Relaxed point defects in ZnSb (Pbca)

Each is one defect in a periodic cell, named by the atoms that it adds and removes. Nearby atoms may have rearranged, and its site needn't be the most stable one. Unless it was free, the lattice is the bulk crystal's, which may come from another functional.

One Zn vacancy (Sb24Zn23, charge -2), relaxed in r2SCAN:
47
Lattice="6.2194 7.7295 0 6.2194 0 8.1379 6.2194 -7.7295 -8.1379" pbc="T T T"
Zn 9.054 -3.005 -7.105
Zn 5.917 -3.093 -5.247
Zn 12.229 -3.053 -5.053
Zn 9.601 0.844 -5.15
Sb 8.422 -4.527 -4.968
Sb 7.109 -0.684 -4.986
Sb 13.322 -0.658 -5.005
Sb 4.017 -3.207 -3.203
Sb 10.21 -3.212 -3.208
Sb 11.6 0.681 -3.222
Zn 9.142 -0.776 -3.074
Zn 6.485 -4.621 -3.04
Zn 15.143 -0.913 -3.046
Zn 9.558 -4.712 -1.064
Zn 12.177 -0.82 -1.095
Zn 5.958 -0.792 -1.044
Zn 9.501 3.097 -1.036
Sb 7.126 -3.185 -0.87
Sb 13.261 -3.246 -0.869
Sb 2.214 0.623 -0.91
Sb 14.651 0.584 -0.874
Sb 8.426 0.661 -0.902
Sb 7.079 4.603 -0.862
Sb 11.546 -4.73 0.842
Sb 10.223 -0.622 0.847
Sb 4.002 -0.619 0.881
Sb 16.462 -0.648 0.893
Sb 5.342 3.229 0.897
Sb 11.57 3.203 0.859
Zn 9.285 -3.107 0.993
Zn 12.695 0.785 1.014
Zn 9.108 4.686 1.049
Zn 6.467 0.816 1.063
Zn 9.564 0.781 3.025
Zn 12.184 4.664 3.02
Zn 3.279 0.779 3.069
Sb 7.086 -0.66 3.208
Sb 8.464 3.19 3.195
Sb 14.656 3.235 3.167
Sb 11.597 0.652 4.919
Sb 5.299 0.632 4.977
Sb 10.241 4.507 4.967
Zn 9.136 -0.789 5.137
Zn 6.478 2.993 5.111
Zn 12.711 3.072 5.134
Zn 9.539 3.033 7.123
Zn 12.256 7.163 7.315

One Sb vacancy (Sb23Zn24, charge +1), loosely relaxed in r2SCAN:
47
Lattice="6.2194 7.7295 0 6.2194 0 8.1379 6.2194 -7.7295 -8.1379" pbc="T T T"
Zn 9.134 -3.087 -7.053
Zn 6.542 -7.078 -7.027
Zn 5.93 -2.934 -5.189
Zn 12.092 -3.138 -5.081
Zn 9.605 0.788 -5.133
Sb 8.412 -4.521 -4.906
Sb 13.327 -0.796 -4.91
Zn 6.178 -4.856 -3.447
Sb 4.003 -3.229 -3.251
Sb 11.537 0.474 -3.172
Sb 10.098 -3.222 -3.066
Zn 9.017 -0.811 -3.083
Zn 15.324 -0.803 -3.008
Zn 9.749 -4.863 -1.002
Zn 9.56 3.05 -1.003
Sb 13.36 -3.218 -0.85
Zn 12.235 -0.797 -0.912
Zn 5.76 -0.1 -0.95
Sb 2.201 0.593 -0.886
Sb 8.413 0.613 -0.919
Sb 7.135 4.488 -0.916
Sb 14.627 0.604 -0.845
Sb 11.875 3.482 0.377
Sb 5.375 3.149 0.836
Sb 11.671 -4.654 0.887
Sb 3.981 -0.654 0.914
Sb 16.456 -0.685 0.888
Sb 10.206 -0.584 0.882
Zn 12.569 1.041 1.085
Zn 9.349 4.548 1.057
Zn 6.645 0.842 1.273
Zn 9.508 -3.037 1.405
Zn 11.97 4.63 2.757
Zn 3.321 0.819 3.038
Zn 9.411 0.815 3.01
Sb 13.28 -0.589 3.136
Sb 14.627 3.142 3.166
Sb 8.382 3.214 3.162
Sb 7.057 -0.776 3.285
Sb 11.499 0.79 4.818
Sb 10.189 4.502 4.939
Sb 5.316 0.631 4.989
Zn 12.631 3.206 5.004
Zn 9.153 -0.807 5.101
Zn 6.403 3.06 5.15
Zn 9.566 2.995 7.094
Zn 12.203 6.886 7.105

One Sb vacancy (Sb23Zn24, charge -3), relaxed in r2SCAN:
47
Lattice="6.2194 7.7295 0 6.2194 0 8.1379 6.2194 -7.7295 -8.1379" pbc="T T T"
Zn 6.485 -6.976 -7.173
Zn 9.123 -3.059 -7.093
Zn 9.456 0.813 -5.163
Zn 12.1 -3.118 -5.148
Sb 8.4 -4.547 -5.02
Sb 7.117 -0.83 -4.968
Sb 13.218 -0.702 -4.984
Zn 6.002 -3.374 -4.885
Sb 11.539 0.829 -3.292
Sb 10.139 -3.297 -3.186
Sb 4.075 -3.167 -3.11
Zn 9.278 -0.801 -3.133
Zn 15.308 -0.792 -3.139
Zn 5.921 -1.24 -1.361
Zn 12.105 -0.75 -1.194
Zn 9.625 2.939 -1.074
Sb 2.192 0.6 -1
Sb 8.382 0.551 -0.978
Sb 14.591 0.665 -0.986
Zn 9.319 -4.546 -0.934
Sb 13.261 -3.197 -0.861
Sb 7.106 4.475 -0.907
Zn 7.121 -3.195 -0.55
Sb 3.982 -0.696 0.77
Sb 10.204 -0.696 0.791
Sb 16.41 -0.619 0.789
Sb 5.308 3.132 0.806
Sb 11.539 -4.586 0.882
Zn 6.392 0.65 0.85
Sb 11.568 3.076 0.901
Zn 9.132 -3.095 1.041
Zn 9.123 4.577 1.028
Zn 12.727 0.662 1.055
Zn 10.002 1.116 2.72
Zn 3.262 0.78 2.88
Zn 12.183 4.683 2.949
Sb 7.082 -0.658 3.087
Sb 8.359 3.169 3.199
Sb 14.659 3.267 3.232
Zn 9.125 -0.772 4.874
Sb 5.308 0.619 4.853
Sb 11.606 0.647 4.852
Sb 10.182 4.5 4.922
Zn 12.651 3.074 5.047
Zn 6.382 3.053 5.132
Zn 12.174 6.885 7.004
Zn 9.441 3.072 7.083

One interstitial Zn atom (Sb24Zn25, charge +2), loosely relaxed in r2SCAN:
49
Lattice="6.2194 7.7295 0 6.2194 0 8.1379 6.2194 -7.7295 -8.1379" pbc="T T T"
Zn 9.007 -3.062 -7.159
Zn 6.36 -6.999 -7.119
Zn 5.872 -3.045 -5.176
Zn 9.516 0.789 -5.082
Zn 12.258 -2.981 -4.974
Sb 8.382 -4.526 -4.929
Sb 7.07 -0.691 -4.926
Sb 13.32 -0.606 -4.946
Sb 3.981 -3.218 -3.212
Sb 10.239 -3.243 -3.219
Sb 11.535 0.686 -3.212
Zn 6.393 -4.661 -2.984
Zn 9.107 -0.862 -3.045
Zn 15.27 -0.826 -2.924
Zn 9.522 -4.675 -1.067
Zn 9.59 3.027 -1.067
Zn 6.009 -0.731 -1.032
Zn 12.121 -0.7 -1.045
Sb 7.09 -3.168 -0.897
Sb 13.196 -3.125 -0.86
Sb 2.093 0.519 -0.901
Sb 8.469 0.626 -0.919
Sb 7.12 4.515 -0.944
Sb 14.614 0.651 -0.839
Sb 11.511 -4.571 0.857
Sb 4.057 -0.656 0.878
Sb 16.386 -0.697 0.905
Sb 10.215 -0.64 0.901
Sb 11.555 3.21 0.859
Zn 9.098 -3.063 1.012
Zn 3.342 2.045 0.97
Zn 9.093 4.661 1.009
Zn 6.689 0.817 1.114
Zn 12.663 0.791 1.096
Sb 5.639 3.247 1.061
Zn 9.554 0.865 2.996
Zn 12.216 4.651 2.987
Sb 7.102 -0.69 3.24
Zn 3.313 0.718 3.194
Sb 14.646 3.197 3.159
Sb 8.465 3.262 3.214
Zn 9.198 -0.793 5.006
Sb 5.355 0.698 4.963
Sb 11.558 0.674 4.96
Sb 10.285 4.583 4.954
Zn 6.548 3.043 5.142
Zn 12.714 3.029 5.069
Zn 9.202 3.079 6.781
Zn 11.959 6.802 7.029

One interstitial Zn atom (Sb24Zn25, charge -2), loosely relaxed in r2SCAN:
49
Lattice="6.2194 7.7295 0 6.2194 0 8.1379 6.2194 -7.7295 -8.1379" pbc="T T T"
Zn 6.435 -7.043 -7.187
Zn 10.025 1.135 -5.368
Zn 12.255 -3.124 -4.958
Sb 8.407 -4.715 -4.889
Sb 13.232 -0.683 -4.945
Sb 10.195 -3.235 -3.26
Zn 9.149 -0.769 -3.279
Sb 11.524 0.706 -3.156
Zn 6.467 -4.617 -3.106
Sb 3.847 -3.278 -3.091
Sb 5.279 0.734 -3.054
Zn 14.674 -1.073 -2.677
Sb 13.334 -2.981 -1.225
Zn 9.715 -4.523 -0.966
Zn 5.832 -0.885 -1.044
Sb 7.081 -3.203 -0.905
Zn 12.07 -0.7 -0.949
Sb 8.394 0.491 -0.94
Sb 2.183 0.738 -0.86
Zn 9.495 2.915 -0.92
Sb 14.692 0.812 -0.828
Sb 7.14 4.477 -0.763
Zn 15.788 -3.157 -0.144
Sb 16.409 -0.746 0.816
Sb 3.945 -0.624 0.921
Sb 11.568 3.211 0.891
Sb 10.208 -0.572 0.994
Zn 6.476 0.724 1.023
Sb 5.408 3.144 1.028
Zn 12.838 0.902 1.123
Zn 9.156 4.665 1.106
Sb 11.325 -4.724 1.186
Zn 8.998 -2.979 1.156
Zn 13.717 -2.995 1.422
Zn 11.605 -2.753 2.987
Sb 13.403 -0.845 2.985
Zn 12.158 4.665 3.09
Sb 7.15 -0.686 3.168
Zn 3.274 0.604 3.246
Zn 9.544 0.83 3.187
Sb 14.512 3.136 3.2
Sb 8.505 3.256 3.308
Sb 5.348 0.56 4.94
Sb 10.269 4.711 5.023
Zn 9.04 -0.834 5.233
Zn 6.458 2.887 5.194
Zn 12.649 3.132 5.154
Zn 10.359 2.51 6.731
Zn 12.191 6.884 7.105

One interstitial Zn atom (Sb24Zn25, charge -4), relaxed in r2SCAN:
49
Lattice="6.2194 7.7295 0 6.2194 0 8.1379 6.2194 -7.7295 -8.1379" pbc="T T T"
Zn 6.506 -7.033 -7.116
Zn 10.037 1.074 -5.337
Zn 12.222 -3.107 -4.933
Sb 13.306 -0.693 -4.894
Sb 8.455 -4.663 -4.824
Zn 9.105 -0.74 -3.302
Sb 10.213 -3.147 -3.202
Zn 6.474 -4.618 -3.093
Sb 3.853 -3.287 -3.148
Sb 11.558 0.69 -3.141
Zn 14.706 -1.064 -2.601
Zn 10.457 -5.039 -1.258
Sb 13.368 -2.975 -1.18
Zn 5.755 -0.943 -1.097
Sb 8.37 0.488 -0.979
Zn 9.484 2.904 -0.952
Sb 7.07 -3.188 -0.916
Zn 12.157 -0.634 -0.894
Sb 2.156 0.722 -0.891
Sb 14.684 0.887 -0.811
Sb 7.139 4.506 -0.784
Zn 15.745 -3.178 0.01
Sb 16.425 -0.754 0.829
Sb 11.54 3.204 0.841
Sb 3.947 -0.557 0.947
Sb 10.231 -0.645 0.97
Zn 6.484 0.707 0.977
Sb 5.443 3.153 1.023
Zn 12.801 0.863 1.101
Zn 9.17 4.712 1.057
Sb 11.321 -4.807 1.236
Zn 8.404 -2.67 1.391
Zn 13.595 -3.094 1.502
Zn 11.332 -2.608 2.76
Sb 13.338 -0.88 2.976
Sb 7.191 -0.764 3.049
Zn 9.556 0.799 3.111
Zn 12.145 4.635 3.06
Sb 14.495 3.021 3.212
Zn 3.321 0.682 3.279
Sb 8.556 3.269 3.264
Sb 10.315 4.755 5.016
Sb 11.446 0.742 5.095
Zn 8.984 -0.852 5.158
Sb 5.228 0.771 5.151
Zn 6.693 2.888 5.187
Zn 12.694 3.09 5.169
Zn 10.316 2.562 6.709
Zn 12.157 6.903 7.111

One interstitial Zn atom (Sb24Zn25, charge +1, atomic moments summing to 0.5 μB), loosely relaxed in r2SCAN:
49
Lattice="6.2194 7.7295 0 6.2194 0 8.1379 6.2194 -7.7295 -8.1379" pbc="T T T"
Zn 8.998 -3.11 -7.219
Zn 6.385 -6.996 -7.148
Zn 5.915 -3.107 -5.16
Zn 9.521 0.755 -5.114
Sb 13.321 -0.601 -4.955
Sb 8.425 -4.492 -4.909
Zn 12.279 -2.99 -4.943
Sb 7.07 -0.714 -4.93
Sb 3.98 -3.243 -3.219
Sb 10.287 -3.23 -3.165
Sb 11.538 0.734 -3.241
Zn 6.427 -4.62 -3.016
Zn 9.13 -0.853 -3.036
Zn 15.298 -0.824 -2.966
Zn 9.505 -4.701 -1.065
Zn 12.051 -0.65 -1.067
Zn 9.568 3.052 -1.054
Zn 6.021 -0.726 -1.013
Sb 2.071 0.545 -0.993
Sb 7.089 -3.168 -0.881
Sb 13.115 -3.054 -0.863
Sb 8.479 0.628 -0.904
Sb 14.609 0.627 -0.855
Sb 7.125 4.502 -0.924
Sb 11.5 -4.577 0.845
Sb 16.388 -0.732 0.878
Sb 4.044 -0.61 0.862
Sb 10.2 -0.638 0.924
Zn 3.326 2.105 0.922
Sb 11.546 3.206 0.861
Zn 9.098 -3.07 1.019
Zn 9.101 4.684 1.017
Zn 6.695 0.798 1.129
Zn 12.667 0.783 1.09
Sb 5.694 3.228 1.11
Zn 9.529 0.848 3.033
Zn 12.192 4.643 2.998
Sb 7.095 -0.711 3.249
Zn 3.303 0.747 3.164
Sb 14.637 3.171 3.165
Sb 8.48 3.267 3.224
Zn 9.177 -0.838 5.018
Sb 11.552 0.647 4.963
Sb 5.353 0.702 4.951
Sb 10.293 4.565 4.99
Zn 12.708 3.005 5.096
Zn 6.601 3.029 5.184
Zn 9.105 3.12 6.799
Zn 12.004 6.819 7.028

One interstitial Sb atom (Sb25Zn24, charge +1), loosely relaxed in r2SCAN:
49
Lattice="6.2194 7.7295 0 6.2194 0 8.1379 6.2194 -7.7295 -8.1379" pbc="T T T"
Zn 9.145 -3.025 -7.167
Zn 6.5 -7.073 -7.116
Zn 6.069 -3.121 -5.263
Zn 12.158 -3.159 -5.173
Sb 8.511 -4.595 -5.092
Zn 9.538 0.701 -5.134
Sb 13.338 -0.803 -5.018
Sb 11.487 0.394 -3.273
Zn 6.597 -5.2 -3.241
Sb 10.187 -3.258 -3.193
Sb 3.967 -3.239 -3.128
Zn 8.948 -0.898 -3.065
Zn 15.299 -0.756 -3.036
Sb 6.981 -2.848 -2.376
Zn 5.847 -0.756 -1.015
Zn 12.264 -0.769 -1.013
Zn 9.335 -4.417 -0.868
Sb 2.172 0.612 -0.917
Sb 8.44 0.646 -0.901
Sb 14.623 0.773 -0.933
Zn 9.631 3.067 -0.949
Sb 7.118 4.526 -0.882
Sb 13.312 -3.184 -0.843
Sb 7.347 -2.743 0.391
Sb 11.596 -4.684 0.787
Sb 3.951 -0.67 0.845
Sb 16.416 -0.61 0.791
Sb 5.327 3.161 0.822
Sb 10.329 -0.485 0.894
Zn 12.77 0.903 0.998
Zn 6.531 0.803 1.07
Sb 11.467 3.174 1.071
Zn 8.999 4.702 1.088
Zn 9.781 -2.953 1.668
Zn 3.418 0.756 2.994
Zn 9.529 0.865 3.036
Sb 13.258 -0.631 3.073
Sb 7.049 -0.634 3.248
Sb 14.616 3.095 3.234
Sb 8.429 3.227 3.247
Zn 12.081 4.722 3.188
Sb 11.536 0.66 4.909
Sb 5.313 0.754 4.978
Sb 10.165 4.549 5.045
Zn 9.094 -0.829 5.073
Zn 6.463 3.149 5.131
Zn 12.678 3.026 5.165
Zn 12.131 6.88 7.002
Zn 9.502 3.008 7.119

One interstitial Sb atom (Sb25Zn24, charge +3), loosely relaxed in r2SCAN:
49
Lattice="6.2194 7.7295 0 6.2194 0 8.1379 6.2194 -7.7295 -8.1379" pbc="T T T"
Zn 6.462 -7.005 -7.182
Zn 8.378 -2.515 -6.594
Zn 6.009 -3.118 -5.127
Zn 9.692 0.855 -5.139
Sb 7.129 -0.588 -4.958
Sb 13.374 -0.601 -4.983
Zn 12.239 -2.954 -4.904
Sb 8.512 -4.532 -4.591
Sb 4.028 -3.304 -3.23
Sb 11.622 0.716 -3.232
Sb 5.287 0.585 -3.136
Sb 10.371 -3.067 -3.003
Zn 9.115 -0.718 -3.042
Zn 6.403 -4.625 -2.889
Zn 15.256 -0.801 -2.948
Zn 12.087 -0.745 -1.088
Sb 2.062 0.156 -1.08
Zn 9.518 -4.669 -1.021
Zn 6.093 -0.73 -1.009
Zn 9.593 3.088 -1.014
Sb 8.511 0.68 -0.871
Sb 7.082 4.447 -0.899
Sb 13.252 -3.17 -0.81
Sb 7.128 -3.137 -0.819
Sb 14.617 0.661 -0.845
Sb 2.899 2.66 0.675
Sb 4.068 -0.568 0.834
Sb 11.523 -4.612 0.894
Sb 16.378 -0.691 0.897
Sb 10.251 -0.645 0.911
Sb 11.564 3.226 0.885
Zn 12.65 0.809 1.029
Zn 9.182 4.749 1.008
Zn 9.116 -3.047 1.082
Zn 6.687 0.8 1.113
Sb 5.654 3.208 1.175
Zn 9.498 0.845 2.97
Zn 12.173 4.599 3.037
Zn 3.351 0.744 3.097
Sb 7.077 -0.756 3.18
Sb 14.661 3.151 3.173
Sb 8.458 3.266 3.249
Zn 9.177 -0.981 4.827
Sb 5.352 0.655 4.931
Sb 10.354 4.623 5.013
Zn 12.745 2.933 5.09
Zn 6.549 2.985 5.18
Zn 9.257 2.412 5.93
Zn 11.836 6.678 6.975

One interstitial Sb atom (Sb25Zn24, charge -1), loosely relaxed in r2SCAN:
49
Lattice="6.2194 7.7295 0 6.2194 0 8.1379 6.2194 -7.7295 -8.1379" pbc="T T T"
Zn 6.547 -7.125 -7.105
Zn 9.214 -3.049 -7.118
Zn 6.056 -3.23 -5.067
Zn 12.1 -3.135 -5.08
Sb 8.529 -4.515 -4.98
Sb 13.332 -0.772 -4.952
Zn 9.434 0.665 -5.047
Sb 11.513 0.545 -3.255
Sb 3.999 -3.227 -3.244
Sb 10.223 -3.225 -3.086
Zn 8.85 -0.934 -3.038
Zn 15.336 -0.793 -3.022
Zn 6.687 -5.029 -2.911
Sb 6.921 -2.598 -2.126
Zn 5.293 -0.746 -1.377
Zn 12.221 -0.824 -1.11
Sb 2.163 0.618 -0.964
Sb 8.403 0.742 -1.004
Sb 14.646 0.744 -0.96
Zn 9.73 3.064 -1.004
Sb 7.129 4.535 -0.861
Sb 13.361 -3.207 -0.833
Zn 9.482 -4.519 -0.709
Sb 7.604 -2.915 0.495
Sb 11.701 -4.728 0.848
Sb 16.433 -0.6 0.842
Sb 10.276 -0.481 0.794
Zn 6.461 0.663 0.849
Sb 3.933 -0.641 0.878
Zn 12.728 0.805 0.904
Sb 5.364 3.146 0.863
Zn 9.115 4.661 1.032
Sb 11.518 3.137 1.076
Zn 9.921 -2.965 1.727
Zn 9.48 0.94 2.873
Sb 13.203 -0.704 3.014
Zn 3.308 0.8 3.039
Sb 7.013 -0.632 3.14
Sb 8.373 3.276 3.2
Zn 12.14 4.687 3.189
Sb 14.594 3.079 3.279
Sb 11.455 0.808 4.66
Zn 9.08 -0.81 4.962
Sb 5.325 0.729 4.951
Sb 10.17 4.518 5.012
Zn 6.448 3.123 5.148
Zn 12.764 3.025 5.206
Zn 12.117 6.885 7.011
Zn 9.545 3.016 7.134

One interstitial Sb atom (Sb25Zn24, charge -3), loosely relaxed in r2SCAN:
49
Lattice="6.2194 7.7295 0 6.2194 0 8.1379 6.2194 -7.7295 -8.1379" pbc="T T T"
Zn 6.674 -6.771 -7.096
Sb 8.763 -4.998 -6.607
Zn 9.625 0.76 -5.261
Zn 11.916 -2.961 -5.202
Sb 7.254 -0.942 -5.232
Sb 13.333 -0.714 -4.968
Zn 6.14 -3.317 -4.888
Sb 8.119 -4.963 -3.898
Sb 3.904 -3.158 -3.287
Sb 11.462 0.598 -3.252
Zn 9.011 -0.794 -3.182
Sb 10.145 -3.181 -3.106
Zn 15.319 -0.701 -3.094
Zn 5.92 -4.691 -2.522
Zn 11.928 -0.894 -1.167
Zn 5.917 -0.837 -1.151
Sb 13.214 -3.111 -1.066
Sb 2.315 0.686 -1.054
Zn 9.659 3.025 -1.086
Sb 8.403 0.644 -1.003
Sb 7.296 4.582 -1.001
Zn 9.541 -4.621 -0.884
Sb 14.751 0.669 -0.88
Sb 7.097 -3.162 -0.692
Sb 4.012 -0.8 0.71
Sb 16.618 -0.677 0.807
Sb 5.479 3.182 0.812
Sb 11.564 -4.407 0.867
Sb 10.162 -0.536 0.881
Zn 12.74 0.659 0.927
Zn 6.513 0.787 1.003
Sb 11.557 3.089 0.957
Zn 9.07 4.563 1.026
Zn 9.162 -2.971 1.108
Zn 14.706 -2.455 1.054
Zn 3.69 0.759 2.861
Sb 7.118 -0.761 3.083
Zn 9.53 0.885 3.076
Sb 14.646 3.123 3.122
Zn 12.073 4.611 3.084
Sb 8.391 3.266 3.246
Sb 5.42 0.629 4.903
Sb 11.551 0.68 4.917
Zn 8.988 -0.834 5.041
Zn 6.352 3.11 5.009
Sb 10.211 4.601 4.968
Zn 12.828 2.984 5.14
Zn 10.465 2.535 6.673
Zn 12.382 7.056 7.182

One interstitial Sb atom (Sb25Zn24, charge +2, atomic moments summing to 0.5 μB), loosely relaxed in r2SCAN:
49
Lattice="6.2194 7.7295 0 6.2194 0 8.1379 6.2194 -7.7295 -8.1379" pbc="T T T"
Zn 6.4 -7.012 -7.205
Zn 8.345 -2.525 -6.652
Zn 5.982 -3.152 -5.099
Zn 9.63 0.815 -5.136
Sb 7.124 -0.704 -4.967
Sb 13.368 -0.59 -4.989
Zn 12.246 -2.961 -4.892
Sb 8.495 -4.498 -4.613
Sb 4.009 -3.31 -3.216
Sb 11.6 0.721 -3.242
Sb 10.366 -3.095 -2.995
Zn 9.1 -0.753 -3.047
Zn 15.254 -0.756 -2.985
Zn 6.411 -4.627 -2.876
Zn 6.047 -0.744 -1.053
Zn 12.056 -0.743 -1.101
Sb 2.073 0.207 -1.078
Zn 9.501 -4.68 -0.995
Zn 9.578 3.062 -1.008
Sb 8.489 0.664 -0.898
Sb 7.102 4.492 -0.9
Sb 7.118 -3.138 -0.801
Sb 13.192 -3.113 -0.832
Sb 14.609 0.653 -0.842
Sb 2.966 2.666 0.675
Sb 4.055 -0.619 0.829
Sb 11.523 -4.583 0.884
Sb 16.395 -0.713 0.896
Sb 10.237 -0.636 0.908
Sb 11.574 3.189 0.894
Zn 9.172 4.712 1.02
Zn 9.117 -3.04 1.099
Zn 6.692 0.773 1.095
Zn 12.673 0.766 1.062
Sb 5.722 3.19 1.177
Zn 3.35 0.792 3.047
Zn 9.54 0.854 2.983
Zn 12.16 4.614 3.031
Sb 7.1 -0.751 3.181
Sb 14.653 3.15 3.185
Sb 8.475 3.265 3.285
Zn 9.189 -0.968 4.854
Sb 5.358 0.664 4.897
Sb 11.487 0.653 5.003
Sb 10.34 4.661 5.005
Zn 12.748 2.976 5.117
Zn 6.581 2.977 5.223
Zn 9.4 2.387 5.946
Zn 11.894 6.764 7.009

One interstitial Sb atom (Sb25Zn24, charge -2, atomic moments summing to 0.5 μB), loosely relaxed in r2SCAN:
49
Lattice="6.2194 7.7295 0 6.2194 0 8.1379 6.2194 -7.7295 -8.1379" pbc="T T T"
Zn 6.618 -6.819 -7.125
Sb 8.791 -4.982 -6.652
Zn 11.929 -2.954 -5.193
Sb 7.261 -0.935 -5.221
Zn 9.596 0.771 -5.243
Sb 13.318 -0.683 -4.973
Zn 6.158 -3.315 -4.898
Sb 8.149 -4.96 -3.93
Sb 3.916 -3.163 -3.275
Sb 11.455 0.604 -3.252
Zn 9.009 -0.804 -3.167
Sb 10.17 -3.178 -3.106
Zn 15.307 -0.701 -3.088
Zn 5.959 -4.69 -2.542
Zn 11.942 -0.876 -1.161
Zn 5.924 -0.842 -1.155
Sb 13.219 -3.107 -1.075
Zn 9.64 3.019 -1.093
Sb 8.414 0.629 -0.982
Sb 2.308 0.666 -1.032
Sb 7.26 4.584 -0.974
Zn 9.563 -4.641 -0.901
Sb 14.722 0.678 -0.881
Sb 7.117 -3.163 -0.705
Sb 4.022 -0.808 0.712
Sb 16.602 -0.644 0.81
Sb 5.47 3.144 0.847
Sb 11.6 -4.417 0.868
Sb 10.178 -0.555 0.895
Sb 11.564 3.104 0.947
Zn 14.69 -2.428 1.044
Zn 6.523 0.744 0.991
Zn 12.727 0.68 0.953
Zn 9.095 4.554 1.018
Zn 9.169 -2.989 1.127
Zn 3.664 0.743 2.864
Sb 7.11 -0.749 3.107
Zn 9.533 0.891 3.067
Sb 14.637 3.135 3.146
Zn 12.081 4.616 3.085
Sb 8.396 3.268 3.238
Sb 5.402 0.636 4.909
Sb 11.552 0.683 4.919
Zn 9.025 -0.812 5.027
Zn 6.366 3.1 5.002
Sb 10.199 4.604 4.965
Zn 12.784 3.011 5.148
Zn 10.444 2.533 6.66
Zn 12.351 7.043 7.156

Zn in place of one Sb atom (Sb23Zn25, charge +1), relaxed in r2SCAN:
48
Lattice="6.2194 7.7295 0 6.2194 0 8.1379 6.2194 -7.7295 -8.1379" pbc="T T T"
Zn 6.554 -6.976 -7.069
Zn 9.164 -3.001 -7.06
Zn 5.935 -3.053 -5.094
Zn 12.156 -3.078 -5.103
Zn 9.528 0.826 -5.136
Sb 7.092 -0.707 -4.965
Sb 8.445 -4.503 -4.939
Sb 13.309 -0.699 -4.939
Sb 4.02 -3.16 -3.171
Sb 11.53 0.638 -3.222
Zn 6.422 -4.701 -3.066
Sb 10.138 -3.203 -3.097
Zn 9.051 -0.806 -3.058
Zn 15.344 -0.755 -3.058
Zn 12.595 -4.641 -2.968
Zn 6.012 -0.855 -1.26
Zn 12.149 -0.81 -1.081
Zn 9.595 -4.707 -0.976
Zn 9.562 3.066 -0.992
Zn 6.603 -3.198 -0.876
Sb 2.268 0.635 -0.891
Sb 8.382 0.648 -0.929
Sb 14.591 0.67 -0.894
Sb 7.11 4.545 -0.853
Sb 13.328 -3.196 -0.823
Sb 4.055 -0.697 0.828
Sb 10.157 -0.67 0.798
Sb 16.452 -0.584 0.84
Sb 11.619 -4.599 0.915
Sb 11.54 3.091 0.93
Sb 5.342 3.172 0.863
Zn 6.442 0.743 0.998
Zn 12.654 0.712 1.063
Zn 9.132 4.627 1.104
Zn 9.265 -3.086 1.27
Zn 9.649 0.906 2.901
Zn 3.342 0.82 2.959
Zn 12.173 4.712 2.963
Sb 7.093 -0.64 3.169
Sb 8.386 3.207 3.256
Sb 14.614 3.195 3.273
Sb 5.336 0.657 4.934
Sb 11.562 0.737 4.851
Zn 9.132 -0.732 4.995
Sb 10.183 4.547 4.975
Zn 12.596 3.165 5.113
Zn 9.547 3.073 7.118
Zn 12.238 6.959 7.073

Zn in place of one Sb atom (Sb23Zn25, charge -1), relaxed in r2SCAN:
48
Lattice="6.2194 7.7295 0 6.2194 0 8.1379 6.2194 -7.7295 -8.1379" pbc="T T T"
Zn 9.14 -3.029 -7.082
Zn 6.521 -6.883 -7.039
Zn 5.959 -3.158 -5.084
Zn 12.158 -3.055 -5.146
Zn 9.473 0.848 -5.112
Sb 8.443 -4.543 -4.972
Sb 7.087 -0.736 -4.942
Sb 13.274 -0.667 -4.912
Sb 10.209 -3.238 -3.182
Sb 11.537 0.716 -3.163
Sb 4.094 -3.16 -3.103
Zn 9.127 -0.844 -3.089
Zn 15.341 -0.755 -3.033
Zn 6.658 -4.684 -2.801
Zn 5.988 -1.028 -1.248
Zn 9.542 2.992 -1.057
Zn 9.181 -4.491 -1.034
Zn 12.179 -0.757 -1.025
Sb 2.235 0.628 -0.882
Sb 8.377 0.57 -0.92
Sb 14.595 0.674 -0.86
Sb 7.1 4.536 -0.875
Zn 7.019 -3.197 -0.758
Sb 13.269 -3.201 -0.817
Sb 4.038 -0.698 0.845
Sb 10.178 -0.706 0.846
Sb 5.327 3.174 0.842
Sb 11.576 3.169 0.83
Sb 11.492 -4.575 0.873
Sb 16.447 -0.617 0.873
Zn 8.927 -3.052 0.993
Zn 6.414 0.724 0.967
Zn 12.615 0.787 1.14
Zn 9.155 4.575 1.053
Zn 9.688 0.916 2.927
Zn 12.192 4.702 2.916
Zn 3.326 0.789 2.98
Sb 7.112 -0.646 3.166
Sb 8.397 3.208 3.236
Sb 14.681 3.27 3.247
Sb 5.35 0.661 4.943
Sb 11.587 0.731 4.905
Zn 9.154 -0.751 5.016
Zn 12.681 3.136 5.045
Sb 10.206 4.548 4.955
Zn 6.428 3.079 5.132
Zn 9.482 3.094 7.096
Zn 12.214 6.967 7.117

Zn in place of one Sb atom (Sb23Zn25, charge -3), relaxed in r2SCAN:
48
Lattice="6.2194 7.7295 0 6.2194 0 8.1379 6.2194 -7.7295 -8.1379" pbc="T T T"
Zn 6.493 -6.854 -7.063
Zn 9.114 -3.057 -7.125
Zn 12.145 -3.057 -5.146
Zn 9.482 0.825 -5.082
Sb 8.441 -4.534 -5.001
Zn 5.997 -3.185 -5.034
Sb 7.088 -0.72 -4.938
Sb 13.278 -0.65 -4.926
Sb 10.212 -3.243 -3.221
Sb 11.535 0.732 -3.176
Sb 4.1 -3.188 -3.109
Zn 9.137 -0.832 -3.051
Zn 15.29 -0.773 -3.012
Zn 6.732 -4.668 -2.701
Zn 5.932 -1.081 -1.28
Zn 9.07 -4.488 -1.116
Zn 12.199 -0.742 -1.04
Zn 9.64 2.955 -1.041
Sb 2.2 0.64 -0.901
Sb 8.4 0.591 -0.904
Sb 14.626 0.662 -0.86
Sb 7.115 4.54 -0.874
Zn 7.007 -3.163 -0.756
Sb 13.247 -3.21 -0.845
Sb 5.327 3.184 0.842
Sb 11.479 -4.517 0.922
Zn 8.928 -3.04 0.905
Sb 3.992 -0.667 0.861
Sb 10.207 -0.674 0.863
Sb 16.445 -0.635 0.894
Zn 6.402 0.69 0.93
Sb 11.622 3.233 0.893
Zn 9.161 4.576 1.011
Zn 12.622 0.813 1.116
Zn 9.697 0.923 2.932
Zn 3.31 0.777 2.995
Zn 12.184 4.669 3.025
Sb 7.108 -0.66 3.161
Sb 8.388 3.223 3.217
Sb 14.701 3.278 3.213
Sb 5.332 0.66 4.926
Sb 11.577 0.738 4.902
Sb 10.196 4.55 4.948
Zn 9.136 -0.792 5.046
Zn 6.422 3.077 5.126
Zn 12.787 3.087 5.099
Zn 9.499 3.085 7.078
Zn 12.171 6.947 7.104
